Relaxed structures from a DFT study of the bcc Ta(110) / C54 TiSi2(001) junction

They can include metastable forms and reference structures, such as a clean host or a free molecule. Learned potentials proposed many of the starting structures, and made any amorphous part.

The stack (40 Si, 50 Ta and 20 Ti atoms), relaxed in r2SCAN under constraints:
110
Lattice="4.7156 0 0 -0.0427 16.5268 0 0 0 34" pbc="T T F"
Ta 2.358 0 6.5
Ta -0.004 1.653 6.5
Ta 2.349 3.305 6.5
Ta -0.013 4.958 6.5
Ta 2.341 6.611 6.5
Ta -0.021 8.263 6.5
Ta 2.332 9.916 6.5
Ta -0.03 11.569 6.5
Ta 2.324 13.221 6.5
Ta -0.038 14.874 6.5
Ta 0 0 8.827
Ta 2.354 1.653 8.827
Ta -0.009 3.305 8.827
Ta 2.345 4.958 8.827
Ta -0.017 6.611 8.827
Ta 2.336 8.263 8.827
Ta -0.026 9.916 8.827
Ta 2.328 11.569 8.827
Ta -0.034 13.221 8.827
Ta 2.319 14.874 8.827
Ta 4.708 1.656 11.145
Ta 2.353 3.302 11.145
Ta -0.001 4.962 11.133
Ta -0.012 8.261 11.138
Ta 2.333 9.92 11.148
Ta -0.03 11.565 11.147
Ta 2.315 13.223 11.138
Ta 2.303 16.523 11.133
Ta 2.36 6.614 11.151
Ta 4.659 14.871 11.151
Ta 0.056 6.609 13.449
Ta 2.247 14.876 13.449
Ta 4.655 0.004 13.459
Ta 2.332 1.64 13.451
Ta 0.014 3.318 13.451
Ta 2.406 4.954 13.459
Ta 2.395 8.271 13.465
Ta -0.006 9.912 13.461
Ta 2.308 11.573 13.461
Ta 4.623 13.214 13.465
Ta 2.219 0.057 15.838
Ta 4.637 1.609 15.769
Ta 2.426 3.349 15.769
Ta 0.127 4.901 15.838
Ta 2.557 6.61 15.779
Ta 0.127 8.312 15.817
Ta 2.414 9.865 15.801
Ta 4.602 11.621 15.8
Ta 2.175 13.173 15.816
Ta 4.461 14.874 15.779
Si 3.303 5.151 17.941
Si 3.334 8.069 17.942
Si 3.684 13.413 17.942
Si 3.715 16.331 17.942
Si 1.234 1.157 18.042
Si 1.111 3.797 18.041
Ti 3.53 2.478 18.146
Ti 0.9 6.611 18.077
Si 1.072 9.402 18.054
Si 1.233 12.078 18.052
Ti 1.403 14.87 18.077
Ti 3.511 10.741 18.177
Si 3.523 1.056 20.227
Ti 1.173 2.478 20.233
Si 3.538 3.899 20.227
Si 1.111 5.194 20.2
Ti 3.485 6.61 20.16
Si 1.165 8.018 20.191
Si 3.45 9.309 20.243
Ti 1.152 10.741 20.244
Si 3.569 12.172 20.242
Si 1.139 13.463 20.19
Ti 3.534 14.872 20.16
Si 1.192 16.288 20.2
Si 0.013 5.949 22.335
Si 2.289 7.267 22.333
Si 0.015 14.215 22.332
Si 2.291 15.533 22.335
Ti 0.018 0.409 22.358
Si 2.403 1.805 22.353
Si 4.659 3.15 22.353
Ti 2.328 4.547 22.358
Ti 4.688 8.671 22.369
Si 2.371 10.076 22.361
Si 4.648 11.406 22.362
Ti 2.331 12.811 22.369
Ti 2.357 0.412 24.494
Si 0.025 1.808 24.498
Si 2.321 3.147 24.498
Ti -0.011 4.544 24.494
Si 2.372 5.94 24.498
Si 4.668 7.279 24.498
Ti 2.336 8.675 24.494
Si 0.004 10.071 24.498
Si 2.3 11.411 24.498
Ti -0.032 12.807 24.494
Si 2.351 14.203 24.498
Si 4.647 15.542 24.498
Si 1.148 1.082 26.63
Ti 3.531 2.478 26.634
Si 1.199 3.874 26.63
Si 3.495 5.213 26.63
Ti 1.163 6.609 26.634
Si 3.546 8.006 26.63
Si 1.126 9.345 26.63
Ti 3.51 10.741 26.634
Si 1.177 12.137 26.63
Si 3.474 13.477 26.63
Ti 1.141 14.873 26.634
Si 3.524 16.269 26.63

The stack (42 Si, 50 Ta and 21 Ti atoms), relaxed in r2SCAN under constraints:
113
Lattice="4.7156 0 0 -0.0427 16.5268 0 0 0 34" pbc="T T F"
Ta 2.358 0 6.5
Ta -0.004 1.653 6.5
Ta 2.349 3.305 6.5
Ta -0.013 4.958 6.5
Ta 2.341 6.611 6.5
Ta -0.021 8.263 6.5
Ta 2.332 9.916 6.5
Ta -0.03 11.569 6.5
Ta 2.324 13.221 6.5
Ta -0.038 14.874 6.5
Ta 0 0 8.827
Ta 2.354 1.653 8.827
Ta -0.009 3.305 8.827
Ta 2.345 4.958 8.827
Ta -0.017 6.611 8.827
Ta 2.336 8.263 8.827
Ta -0.026 9.916 8.827
Ta 2.328 11.569 8.827
Ta -0.034 13.221 8.827
Ta 2.319 14.874 8.827
Ta 2.369 0.024 11.131
Ta 2.363 3.274 11.125
Ta -0.007 4.948 11.13
Ta 2.34 6.613 11.132
Ta 4.686 8.283 11.136
Ta 4.676 11.558 11.142
Ta 2.321 13.219 11.136
Ta -0.036 14.882 11.135
Ta 0.011 1.647 11.17
Ta 2.318 9.922 11.176
Ta 2.357 4.861 13.384
Ta 4.695 6.631 13.424
Ta 2.317 8.277 13.407
Ta 2.307 11.568 13.42
Ta 4.673 13.203 13.448
Ta 2.327 14.961 13.404
Ta 0.026 0.05 13.478
Ta 2.381 1.645 13.549
Ta 0.018 3.243 13.466
Ta 4.663 9.924 13.575
Ta 2.321 6.507 15.505
Ta 2.3 13.319 15.545
Ta 0.069 4.902 15.655
Ta 2.303 9.919 15.674
Ta 0.034 14.924 15.685
Ta 0.012 1.658 15.859
Ta 2.402 3.452 16.012
Ta 2.365 16.393 16
Ta 4.63 8.191 16.063
Ta 4.621 11.641 16.095
Si 2.269 7.964 17.497
Si 2.263 11.853 17.528
Si 3.475 5.631 17.677
Si 3.445 14.205 17.713
Si 1.924 1.653 17.763
Si 0.946 9.906 17.923
Ti 4.695 0.052 18.202
Ti 4.693 3.262 18.285
Ti 1.11 5.838 18.373
Ti 1.084 13.982 18.417
Ti 3.335 9.896 18.623
Si 2.352 3.742 18.768
Si 4.52 7.807 18.8
Si 2.313 16.111 18.845
Si 4.487 12.009 18.887
Ti 1.197 1.67 20.519
Ti 3.427 5.726 20.46
Ti 3.415 14.106 20.452
Si 3.623 0.442 20.649
Si 0.975 4.407 20.61
Si 1.171 7.125 20.649
Ti 0.969 9.846 20.587
Si 0.934 15.422 20.622
Si 3.585 2.938 20.675
Si 3.249 8.458 20.725
Si 1.152 12.743 20.669
Si 3.268 11.197 20.753
Si 2.324 0.969 22.746
Ti 2.27 3.689 22.734
Si 4.621 5.106 22.733
Si 4.586 13.377 22.714
Si 2.212 14.717 22.706
Si 4.639 2.28 22.769
Si 2.227 6.387 22.752
Ti 4.597 7.818 22.773
Si 2.217 9.24 22.784
Si 4.546 10.574 22.755
Ti 2.19 11.977 22.81
Ti 4.592 16.095 22.79
Si 4.646 0.964 24.906
Si 2.226 2.303 24.906
Ti 4.61 3.699 24.902
Si 2.277 5.095 24.906
Si 4.573 6.435 24.906
Ti 2.241 7.831 24.902
Si 4.624 9.227 24.906
Si 2.205 10.566 24.906
Ti 4.588 11.962 24.902
Si 2.256 13.359 24.906
Si 4.552 14.698 24.906
Ti 2.22 16.094 24.902
Si 1.053 0.237 27.038
Ti 3.436 1.633 27.042
Si 1.104 3.029 27.038
Si 3.4 4.369 27.038
Ti 1.068 5.765 27.042
Si 3.451 7.161 27.038
Si 1.031 8.5 27.038
Ti 3.415 9.897 27.042
Si 1.082 11.293 27.038
Si 3.379 12.632 27.038
Ti 1.046 14.028 27.042
Si 3.43 15.424 27.038

The stack (40 Si, 50 Ta and 20 Ti atoms), relaxed in r2SCAN under constraints:
110
Lattice="4.7156 0 0 -0.0427 16.5268 0 0 0 34" pbc="T T F"
Ta 2.358 0 6.5
Ta -0.004 1.653 6.5
Ta 2.349 3.305 6.5
Ta -0.013 4.958 6.5
Ta 2.341 6.611 6.5
Ta -0.021 8.263 6.5
Ta 2.332 9.916 6.5
Ta -0.03 11.569 6.5
Ta 2.324 13.221 6.5
Ta -0.038 14.874 6.5
Ta 0 0 8.827
Ta 2.354 1.653 8.827
Ta -0.009 3.305 8.827
Ta 2.345 4.958 8.827
Ta -0.017 6.611 8.827
Ta 2.336 8.263 8.827
Ta -0.026 9.916 8.827
Ta 2.328 11.569 8.827
Ta -0.034 13.221 8.827
Ta 2.319 14.874 8.827
Ta 2.352 3.293 11.149
Ta -0.011 4.945 11.145
Ta 2.343 6.6 11.144
Ta -0.02 8.258 11.134
Ta 2.326 9.913 11.144
Ta 4.674 11.571 11.13
Ta 2.307 13.24 11.138
Ta 2.355 0.008 11.156
Ta -0.004 1.649 11.162
Ta 4.665 14.89 11.154
Ta 2.354 4.965 13.421
Ta 2.343 8.273 13.443
Ta -0.021 9.906 13.44
Ta 2.324 11.565 13.435
Ta 4.674 13.205 13.438
Ta 4.701 0.008 13.502
Ta 2.344 1.621 13.466
Ta -0.008 3.275 13.498
Ta 0.003 6.635 13.462
Ta 2.31 14.872 13.464
Ta 2.385 3.351 15.686
Ta 2.357 6.647 15.739
Ta 0.001 4.979 15.802
Ta 2.407 9.938 15.758
Ta 0.004 11.577 15.788
Ta 2.339 13.131 15.758
Ta 4.658 14.81 15.786
Ta 4.676 1.662 15.937
Ta 0.003 8.241 15.862
Ta 2.301 16.422 15.857
Si 1.953 1.709 17.717
Si 2.978 8.51 17.895
Si 3.08 11.492 17.913
Si 3.865 3.312 17.97
Si 0.988 6.923 17.958
Si 0.785 12.902 17.952
Si 1.01 15.498 18.047
Si 3.695 0.213 18.123
Ti 1.45 4.208 18.149
Ti 0.607 9.977 18.075
Ti 3.423 5.907 18.183
Ti 3.183 14.199 18.171
Ti 3.088 10.026 20.119
Si 0.676 0.466 20.177
Ti 2.996 1.776 20.162
Si 0.62 3.064 20.241
Si 0.713 8.584 20.2
Si 0.769 11.451 20.175
Si 3.052 12.718 20.218
Ti 0.751 14.172 20.232
Si 3.018 4.49 20.252
Ti 0.684 5.848 20.278
Si 3.127 7.332 20.252
Si 3.105 15.555 20.283
Si 4.294 9.356 22.334
Si 1.857 10.668 22.315
Si 4.255 1.085 22.351
Si 1.805 2.425 22.351
Ti 4.205 3.808 22.387
Si 1.893 5.186 22.374
Si 4.193 6.55 22.389
Ti 1.886 7.945 22.371
Ti 4.263 12.079 22.367
Si 1.942 13.475 22.364
Si 4.211 14.808 22.369
Ti 1.843 16.223 22.366
Si 1.923 1.079 24.512
Si 4.219 2.418 24.512
Ti 1.887 3.814 24.508
Si 4.27 5.211 24.512
Si 1.85 6.55 24.512
Ti 4.234 7.946 24.508
Si 1.901 9.342 24.512
Si 4.198 10.682 24.512
Ti 1.865 12.078 24.508
Si 4.249 13.474 24.512
Si 1.829 14.813 24.512
Ti 4.212 16.21 24.508
Si 3.045 0.352 26.644
Ti 0.713 1.749 26.648
Si 3.096 3.145 26.644
Si 0.677 4.484 26.644
Ti 3.06 5.88 26.648
Si 0.728 7.276 26.644
Si 3.024 8.616 26.644
Ti 0.692 10.012 26.648
Si 3.075 11.408 26.644
Si 0.656 12.748 26.644
Ti 3.039 14.144 26.648
Si 0.707 15.54 26.644

The stack (42 Si, 50 Ta and 21 Ti atoms), relaxed in r2SCAN under constraints:
113
Lattice="4.7156 0 0 -0.0427 16.5268 0 0 0 34" pbc="T T F"
Ta 2.358 0 6.5
Ta -0.004 1.653 6.5
Ta 2.349 3.305 6.5
Ta -0.013 4.958 6.5
Ta 2.341 6.611 6.5
Ta -0.021 8.263 6.5
Ta 2.332 9.916 6.5
Ta -0.03 11.569 6.5
Ta 2.324 13.221 6.5
Ta -0.038 14.874 6.5
Ta 0 0 8.827
Ta 2.354 1.653 8.827
Ta -0.009 3.305 8.827
Ta 2.345 4.958 8.827
Ta -0.017 6.611 8.827
Ta 2.336 8.263 8.827
Ta -0.026 9.916 8.827
Ta 2.328 11.569 8.827
Ta -0.034 13.221 8.827
Ta 2.319 14.874 8.827
Ta 4.707 1.645 11.121
Ta 2.336 3.316 11.122
Ta 4.685 5.003 11.119
Ta 2.338 9.913 11.145
Ta 2.323 16.5 11.127
Ta 2.326 6.633 11.169
Ta 4.687 8.254 11.153
Ta -0.02 11.559 11.153
Ta 2.341 13.209 11.151
Ta -0.021 14.851 11.172
Ta 0.018 0.002 13.384
Ta 2.343 1.649 13.404
Ta 4.668 3.427 13.358
Ta 2.3 5.027 13.429
Ta 0.018 13.209 13.43
Ta 2.325 8.226 13.514
Ta -0.013 9.809 13.457
Ta 2.377 11.551 13.501
Ta 4.654 6.614 13.562
Ta 2.367 14.867 13.56
Ta 4.708 1.8 15.462
Ta 0.139 11.461 15.54
Ta 2.221 3.415 15.635
Ta 0.012 14.932 15.64
Ta 2.222 6.556 15.833
Ta 2.347 9.798 15.881
Ta 2.416 0.135 16.037
Ta 4.669 8.29 16
Ta 4.576 4.874 16.061
Ta 2.475 13.21 16.09
Si 0.045 0.343 17.455
Si 0.174 13.059 17.464
Si 3.52 2.608 17.631
Si 3.49 11.236 17.682
Si 1.383 15.006 17.894
Si 1.578 7.828 18.066
Ti 2.205 4.974 18.266
Ti 1.181 2.407 18.353
Ti 4.056 6.76 18.404
Ti 1.179 10.694 18.423
Si 3.528 9.145 18.483
Ti 3.699 14.923 18.601
Si 4.619 4.437 18.716
Si 2.584 0.511 18.805
Si 2.327 12.92 18.941
Ti 3.629 2.565 20.444
Ti 1.259 6.623 20.549
Ti 3.603 10.777 20.481
Si 1.178 1.178 20.641
Si 1.373 3.891 20.591
Si 3.526 5.365 20.61
Si 3.713 8.057 20.641
Si 1.264 9.333 20.578
Ti 1.332 14.969 20.572
Si 1.155 12.001 20.703
Si 3.763 13.619 20.728
Si 3.777 16.351 20.717
Si 0.121 1.905 22.734
Si 2.445 3.186 22.705
Ti 0.101 4.598 22.714
Si 2.456 6.005 22.74
Si 0.078 7.316 22.748
Ti 2.465 8.724 22.739
Si 0.136 10.112 22.695
Si 2.457 11.45 22.721
Si 2.481 14.249 22.73
Ti 2.472 0.476 22.756
Ti 0.117 12.85 22.798
Si 0.096 15.582 22.773
Ti 0.126 0.467 24.881
Si 2.509 1.863 24.885
Si 0.09 3.202 24.885
Ti 2.473 4.598 24.881
Si 0.141 5.994 24.885
Si 2.437 7.334 24.885
Ti 0.104 8.73 24.881
Si 2.488 10.126 24.885
Si 0.068 11.465 24.885
Ti 2.452 12.862 24.881
Si 0.119 14.258 24.885
Si 2.415 15.597 24.885
Si 3.632 1.136 27.017
Ti 1.299 2.532 27.021
Si 3.683 3.928 27.017
Si 1.263 5.268 27.017
Ti 3.647 6.664 27.021
Si 1.314 8.06 27.017
Si 3.61 9.4 27.017
Ti 1.278 10.796 27.021
Si 3.661 12.192 27.017
Si 1.242 13.531 27.017
Ti 3.625 14.927 27.021
Si 1.293 16.324 27.017

One of the parted halves (50 Ta atoms), relaxed in r2SCAN with the first 20 atoms held:
50
Lattice="4.7156 0 0 -0.0427 16.5268 0 0 0 34" pbc="T T F"
Ta 2.358 0 6.5
Ta -0.004 1.653 6.5
Ta 2.349 3.305 6.5
Ta -0.013 4.958 6.5
Ta 2.341 6.611 6.5
Ta -0.021 8.263 6.5
Ta 2.332 9.916 6.5
Ta -0.03 11.569 6.5
Ta 2.324 13.221 6.5
Ta -0.038 14.874 6.5
Ta 0 0 8.827
Ta 2.354 1.653 8.827
Ta -0.009 3.305 8.827
Ta 2.345 4.958 8.827
Ta -0.017 6.611 8.827
Ta 2.336 8.263 8.827
Ta -0.026 9.916 8.827
Ta 2.328 11.569 8.827
Ta -0.034 13.221 8.827
Ta 2.319 14.874 8.827
Ta 2.358 0 11.134
Ta -0.004 1.653 11.134
Ta 2.349 3.306 11.134
Ta -0.013 4.958 11.134
Ta 2.341 6.611 11.134
Ta -0.021 8.264 11.134
Ta 2.333 9.916 11.134
Ta -0.03 11.568 11.134
Ta 2.323 13.222 11.134
Ta -0.038 14.874 11.134
Ta 0 0 13.464
Ta 2.353 1.653 13.464
Ta -0.008 3.306 13.465
Ta 2.345 4.958 13.465
Ta -0.017 6.611 13.465
Ta 2.336 8.263 13.465
Ta -0.026 9.916 13.465
Ta 2.328 11.569 13.464
Ta -0.034 13.221 13.464
Ta 2.319 14.874 13.465
Ta 2.356 0.001 15.678
Ta -0.002 1.652 15.678
Ta 2.35 3.305 15.678
Ta -0.011 4.958 15.678
Ta 2.341 6.611 15.678
Ta -0.022 8.264 15.678
Ta 2.332 9.917 15.678
Ta -0.028 11.569 15.679
Ta 2.323 13.221 15.678
Ta -0.037 14.874 15.678

One of the parted halves (40 Si and 20 Ti atoms), relaxed in r2SCAN with the first 24 atoms held:
60
Lattice="4.7156 0 0 -0.0427 16.5268 0 0 0 34" pbc="T T F"
Ti 2.357 0.412 24.494
Si 0.025 1.808 24.498
Si 2.321 3.147 24.498
Ti -0.011 4.544 24.494
Si 2.372 5.94 24.498
Si 4.668 7.279 24.498
Ti 2.336 8.675 24.494
Si 0.004 10.071 24.498
Si 2.3 11.411 24.498
Ti -0.032 12.807 24.494
Si 2.351 14.203 24.498
Si 4.647 15.542 24.498
Si 1.148 1.082 26.63
Ti 3.531 2.478 26.634
Si 1.199 3.874 26.63
Si 3.495 5.213 26.63
Ti 1.163 6.609 26.634
Si 3.546 8.006 26.63
Si 1.126 9.345 26.63
Ti 3.51 10.741 26.634
Si 1.177 12.137 26.63
Si 3.474 13.477 26.63
Ti 1.141 14.873 26.634
Si 3.524 16.269 26.63
Si 1.157 0.996 18.09
Ti 3.533 2.479 18.101
Si 1.192 3.96 18.092
Si 3.503 5.121 18.093
Ti 1.164 6.606 18.102
Si 3.54 8.095 18.091
Si 1.134 9.244 18.093
Ti 3.51 10.738 18.106
Si 1.17 12.236 18.091
Si 3.483 13.376 18.092
Ti 1.143 14.875 18.106
Si 3.52 16.37 18.093
Si 3.506 1.084 20.235
Ti 1.174 2.478 20.184
Si 3.559 3.873 20.235
Si 1.137 5.212 20.234
Ti 3.521 6.608 20.182
Si 1.189 8.003 20.235
Si 3.485 9.343 20.234
Ti 1.152 10.74 20.177
Si 3.536 12.136 20.235
Si 1.117 13.478 20.235
Ti 3.5 14.873 20.177
Si 1.168 16.271 20.234
Ti 0.001 0.412 22.366
Si 2.387 1.82 22.356
Si 4.676 3.135 22.355
Ti 2.347 4.543 22.367
Si 0.019 5.952 22.354
Si 2.308 7.266 22.355
Ti -0.022 8.675 22.367
Si 2.365 10.084 22.353
Si 4.655 11.398 22.354
Ti 2.326 12.807 22.366
Si -0.004 14.216 22.353
Si 2.286 15.529 22.353
